Relaxed point defects in ZnBe3Te4 (I-42m)

Each is one defect in a periodic cell, named by the atoms that it adds and removes. Nearby atoms may have rearranged, and its site needn't be the most stable one. Unless it was free, the lattice is the bulk crystal's, which may come from another functional.

One Zn vacancy (Be18Te24Zn5, charge -2), relaxed in r2SCAN+rVV10:
47
Lattice="2.8766 -8.6297 -5.7364 2.8766 8.6297 -5.7364 8.6297 -2.8766 5.7364" pbc="T T T"
Be 5.681 -2.842 -8.645
Te 4.388 -4.405 -7.233
Te 7.114 -1.364 -7.237
Te 4.393 1.36 -7.235
Be 5.7 -5.806 -5.692
Zn 2.88 -2.902 -5.745
Zn 8.628 -2.871 -5.735
Be 5.752 -0.008 -5.744
Zn 2.876 2.863 -5.729
Te 4.305 -7.209 -4.327
Te 12.964 -4.304 -4.33
Te 4.377 4.399 -4.253
Te 7.116 -4.4 -4.248
Te 4.382 -1.369 -4.246
Te 10.153 -1.37 -4.244
Te 7.125 1.371 -4.244
Be 5.713 -8.579 -2.927
Be 2.938 -5.798 -2.927
Be 8.629 -5.761 -2.865
Be 5.753 -2.886 -2.873
Be 11.56 -2.942 -2.919
Be 8.655 0.009 -2.865
Be 5.744 2.892 -2.866
Be 2.831 -0.068 -2.818
Te 7.264 -7.278 -1.498
Te 4.242 -4.247 -1.497
Te 10 -4.238 -1.491
Te 7.268 -1.507 -1.492
Te 4.236 1.51 -1.494
Te 10.01 1.53 -1.481
Te 7.274 4.242 -1.487
Te 10.07 -10.073 -1.413
Te 1.435 -1.441 -1.409
Be 8.675 -8.67 -0.059
Be 2.844 -2.836 -0.058
Zn 5.771 -5.743 -0.014
Be 8.63 -2.885 0.007
Zn 5.745 0.014 0.017
Be 8.671 2.92 0.058
Te 10.002 -7.275 1.484
Te 7.262 -4.24 1.505
Te 4.239 -1.51 1.485
Te 9.996 -1.518 1.503
Te 7.27 1.513 1.496
Be 8.708 -5.718 2.9
Be 5.786 -2.807 2.908
Be 8.568 -0.046 2.916

Zn in place of one Te atom (Be18Te23Zn7, charge -2), relaxed in r2SCAN+rVV10:
48
Lattice="2.8766 -8.6297 -5.7364 2.8766 8.6297 -5.7364 8.6297 -2.8766 5.7364" pbc="T T T"
Be 5.697 -2.805 -8.657
Te 4.344 -4.372 -7.322
Te 7.124 -1.4 -7.22
Te 4.38 1.372 -7.236
Zn 3.844 -7.747 -5.935
Be 5.405 -6.044 -5.858
Be 5.748 -0.02 -5.78
Zn 8.459 -3.019 -5.685
Be 11.535 -0.045 -5.687
Te 13.011 -4.223 -4.352
Te 6.874 -4.65 -4.252
Te 4.377 -1.42 -4.314
Te 7.126 1.354 -4.263
Te 10.084 -1.448 -4.248
Te 4.367 4.404 -4.246
Zn 4.503 -7.007 -3.709
Be 5.762 -8.639 -2.892
Be 8.555 -5.828 -2.865
Be 2.913 -5.709 -2.895
Be 5.687 -2.958 -2.885
Be 11.546 -2.923 -2.906
Be 2.887 -0.071 -2.923
Be 8.628 -0.021 -2.876
Be 5.762 2.877 -2.898
Te 4.234 1.491 -1.579
Te 9.961 -4.269 -1.537
Te 7.237 -1.555 -1.532
Te 1.519 -1.472 -1.458
Te 9.981 1.52 -1.48
Te 7.251 4.238 -1.475
Te 10.072 -9.999 -1.438
Te 7.285 -7.349 -1.431
Te 4.196 -4.213 -1.419
Zn 5.765 -5.766 -0.033
Zn 11.447 -5.819 -0.031
Be 8.611 -2.905 -0.026
Zn 5.708 -0.015 -0.042
Zn 11.508 -0.023 -0.005
Be 8.685 2.954 0.041
Be 2.896 -2.819 0.052
Te 7.229 1.536 1.429
Te 9.966 -7.254 1.548
Te 7.25 -4.248 1.503
Te 4.293 -1.508 1.549
Te 9.966 -1.527 1.471
Be 8.552 0.022 2.82
Be 8.632 -5.725 2.887
Be 5.793 -2.856 2.916
